Relaxed structures: Pm-3m KMgF3(100) on R-3m NaLuS2(10-14)

2 cells of KMgF3(100) on 1 of NaLuS2(10-14), with [010] along [1-210]; the film is strained by +0.2% and −2.2% in the plane and +0.8% along its normal. The learned potential PET-MAD placed the film on the substrate, for up to three pairs of terminations. DFT then relaxed up to 6 Å on each side of the interface, with the rest of the substrate held and the rest of the film rigid, and the same atoms of each slab alone.

The interface (30 F, 10 K, 7 Lu, 10 Mg, 7 Na and 14 S atoms), relaxed in r2SCAN+rVV10:
78
Lattice="3.8648 0 0 0 7.9165 0 0 0 50.4" pbc="T T F"
S 1.936 6.633 6.654
Na 0.004 4.527 6.771
S 1.935 2.329 6.882
Lu 0.002 0.44 6.982
Na 1.932 6.378 9.535
S 0.001 0.579 9.551
Lu 1.933 2.466 9.554
S 0.001 4.301 9.651
S 1.932 2.478 12.249
Na 0 0.369 12.338
Lu 0 4.328 12.338
S 1.932 6.177 12.426
S 0 4.365 15.014
Na 1.932 2.256 15.102
Lu 1.932 6.214 15.102
S 0 0.148 15.19
S 1.932 6.252 17.778
Lu 0 0.185 17.867
Na 0 4.143 17.867
S 1.932 2.034 17.955
S 0 0.202 20.53
Lu 1.933 2.037 20.626
Na 1.93 6.002 20.581
S 0 3.875 20.78
S 1.932 2.089 23.278
S 1.932 5.768 23.296
Lu 3.863 3.997 23.439
Na 3.863 7.857 23.486
Mg 1.934 1.841 25.84
F 0.002 1.898 25.827
F 1.938 3.824 25.802
F 0.003 5.654 25.777
Mg 1.935 5.827 25.819
F 1.936 7.792 25.862
F 1.934 1.858 27.827
K 0.003 3.827 27.819
F 1.934 5.812 27.811
K 0.002 7.792 27.811
F 0.001 1.851 29.817
Mg 1.934 1.854 29.816
F 1.934 3.834 29.816
F 0.001 5.812 29.808
Mg 1.934 5.812 29.811
F 1.934 7.791 29.812
F 1.934 1.855 31.808
K 0.001 3.834 31.808
F 1.934 5.813 31.808
K 0.001 7.792 31.808
F 0.001 1.855 33.798
Mg 1.934 1.855 33.798
F 1.934 3.834 33.798
F 0.001 5.813 33.798
Mg 1.934 5.813 33.798
F 1.934 7.792 33.798
F 1.934 1.855 35.789
K 0.001 3.834 35.789
F 1.934 5.813 35.789
K 0.001 7.792 35.789
F 0.001 1.855 37.779
Mg 1.934 1.855 37.779
F 1.934 3.834 37.779
F 0.001 5.813 37.779
Mg 1.934 5.813 37.779
F 1.934 7.792 37.779
F 1.932 1.854 39.775
K 3.864 3.83 39.766
F 1.932 5.812 39.775
K 3.864 7.789 39.766
Mg 1.931 1.854 41.778
F 3.864 1.854 41.764
F 1.932 3.833 41.764
Mg 1.931 5.813 41.778
F 3.864 5.813 41.764
F 1.932 7.792 41.764
K 0 3.832 43.704
K 0 7.791 43.704
F 1.93 1.854 43.769
F 1.93 5.812 43.769

The strained slab of Pm-3m KMgF3(100) alone (30 F, 10 K and 10 Mg atoms), relaxed in r2SCAN+rVV10:
50
Lattice="3.8648 0 0 0 7.9165 0 0 0 32" pbc="T T F"
F 0.009 1.824 6.977
F 1.937 3.806 7.046
F 0.007 5.785 6.978
F 1.938 7.764 7.05
Mg 1.941 1.825 7.131
Mg 1.94 5.785 7.13
K 0.01 3.808 9.021
K 0.008 7.763 9.021
F 1.942 1.826 9.078
F 1.941 5.786 9.077
F 0.012 1.827 11.061
Mg 1.945 1.83 11.071
F 1.942 3.808 11.063
F 0.013 5.787 11.061
Mg 1.945 5.788 11.072
F 1.944 7.767 11.062
F 1.948 1.829 13.062
K 0.016 3.808 13.062
F 1.948 5.787 13.062
K 0.016 7.766 13.062
F 0.016 1.829 15.052
Mg 1.948 1.829 15.052
F 1.948 3.808 15.052
F 0.016 5.787 15.052
Mg 1.948 5.787 15.052
F 1.948 7.766 15.052
F 1.948 1.829 17.042
K 0.016 3.808 17.042
F 1.948 5.787 17.042
K 0.016 7.766 17.042
F 0.016 1.829 19.033
Mg 1.948 1.829 19.033
F 1.948 3.808 19.033
F 0.016 5.787 19.033
Mg 1.948 5.787 19.033
F 1.948 7.766 19.033
F 1.947 1.828 21.029
K 0.013 3.804 21.019
F 1.947 5.787 21.029
K 0.013 7.763 21.019
F 0.013 1.828 23.018
Mg 1.946 1.828 23.032
F 1.947 3.807 23.017
F 0.013 5.787 23.018
Mg 1.946 5.787 23.032
F 1.947 7.766 23.017
F 1.944 1.828 25.023
K 0.015 3.807 24.957
F 1.944 5.787 25.023
K 0.015 7.765 24.957

The interface (30 F, 10 K, 7 Lu, 10 Mg, 7 Na and 14 S atoms), relaxed in r2SCAN+rVV10:
78
Lattice="3.8648 0 0 0 7.9165 0 0 0 51.2" pbc="T T F"
S 1.936 6.633 6.885
Na 0.004 4.527 7.001
S 1.935 2.329 7.112
Lu 0.002 0.44 7.212
S 0.001 0.579 9.782
Lu 1.933 2.466 9.785
Na 1.932 6.378 9.766
S 0.001 4.301 9.882
S 1.932 2.478 12.48
Na 0 0.369 12.568
Lu 0 4.328 12.568
S 1.932 6.177 12.657
S 0 4.365 15.245
Na 1.932 2.256 15.333
Lu 1.932 6.214 15.333
S 0 0.148 15.421
S 1.932 6.252 18.009
Lu 0 0.185 18.097
Na 0 4.143 18.097
S 1.932 2.034 18.186
S 3.864 0.221 20.77
Na 1.932 6.012 20.84
Lu 1.932 2.064 20.854
S 3.864 3.894 20.973
S 1.932 2.125 23.537
Lu 3.864 4.01 23.649
S 1.932 5.781 23.607
Na 3.864 7.875 23.647
F 3.864 3.935 26.024
F 3.864 0.009 26.348
K 1.932 1.885 26.432
K 1.932 6.041 26.47
Mg 0 3.957 28.209
F 1.932 3.958 28.192
Mg 0 0.005 28.305
F 0 2 28.303
F 0 5.92 28.307
F 1.932 0.007 28.386
F 0 0.002 30.294
K 1.932 1.992 30.29
F 0 3.96 30.251
K 1.932 5.929 30.291
F 1.932 0.003 32.272
Mg 3.864 0.003 32.272
F 3.864 1.982 32.272
F 1.932 3.961 32.272
Mg 3.864 3.961 32.272
F 3.864 5.94 32.272
F 3.864 0.003 34.263
K 1.932 1.982 34.263
F 3.864 3.961 34.263
K 1.932 5.94 34.263
F 1.932 0.003 36.253
Mg 3.864 0.003 36.253
F 3.864 1.982 36.253
F 1.932 3.961 36.253
Mg 3.864 3.961 36.253
F 3.864 5.94 36.253
F 3.864 0.003 38.243
K 1.932 1.982 38.243
F 3.864 3.961 38.243
K 1.932 5.94 38.243
Mg 0 0.004 40.234
F 1.931 0.003 40.243
F 3.862 1.983 40.24
Mg 0 3.963 40.234
F 1.931 3.961 40.243
F 3.862 5.941 40.24
F 3.863 0.003 42.225
F 3.863 3.961 42.225
K 1.929 1.98 42.275
K 1.929 5.939 42.275
Mg 3.861 0.004 44.172
F 3.856 1.982 44.246
Mg 3.861 3.962 44.172
F 3.856 5.94 44.246
F 1.929 0.003 44.326
F 1.929 3.961 44.326

The strained slab of Pm-3m KMgF3(100) alone (30 F, 10 K and 10 Mg atoms), relaxed in r2SCAN+rVV10:
50
Lattice="3.8648 0 0 0 7.9165 0 0 0 32" pbc="T T F"
F 3.859 0.015 6.978
K 1.927 1.993 7.042
F 3.859 3.973 6.978
K 1.927 5.952 7.042
F 1.927 0.015 8.985
Mg 3.859 0.015 8.962
F 3.859 1.994 8.981
F 1.927 3.973 8.985
Mg 3.859 3.973 8.962
F 3.859 5.952 8.981
F 3.86 0.015 10.97
K 1.928 1.994 10.98
F 3.86 3.973 10.97
K 1.928 5.952 10.98
F 1.928 0.015 12.968
Mg 3.86 0.015 12.968
F 3.86 1.995 12.968
F 1.928 3.974 12.968
Mg 3.86 3.974 12.968
F 3.86 5.953 12.968
F 3.86 0.015 14.959
K 1.928 1.995 14.959
F 3.86 3.974 14.959
K 1.928 5.953 14.959
F 1.928 0.015 16.949
Mg 3.86 0.015 16.949
F 3.86 1.995 16.949
F 1.928 3.974 16.949
Mg 3.86 3.974 16.949
F 3.86 5.953 16.949
F 3.86 0.015 18.94
K 1.928 1.995 18.94
F 3.86 3.974 18.94
K 1.928 5.953 18.94
F 1.927 0.015 20.939
Mg 3.86 0.017 20.93
F 3.857 1.995 20.936
F 1.927 3.974 20.939
Mg 3.86 3.975 20.93
F 3.857 5.954 20.936
F 3.858 0.015 22.921
F 3.858 3.973 22.921
K 1.925 1.993 22.971
K 1.925 5.951 22.971
Mg 3.857 0.016 24.868
F 3.852 1.994 24.943
Mg 3.857 3.974 24.868
F 3.852 5.953 24.943
F 1.925 0.015 25.022
F 1.925 3.974 25.022
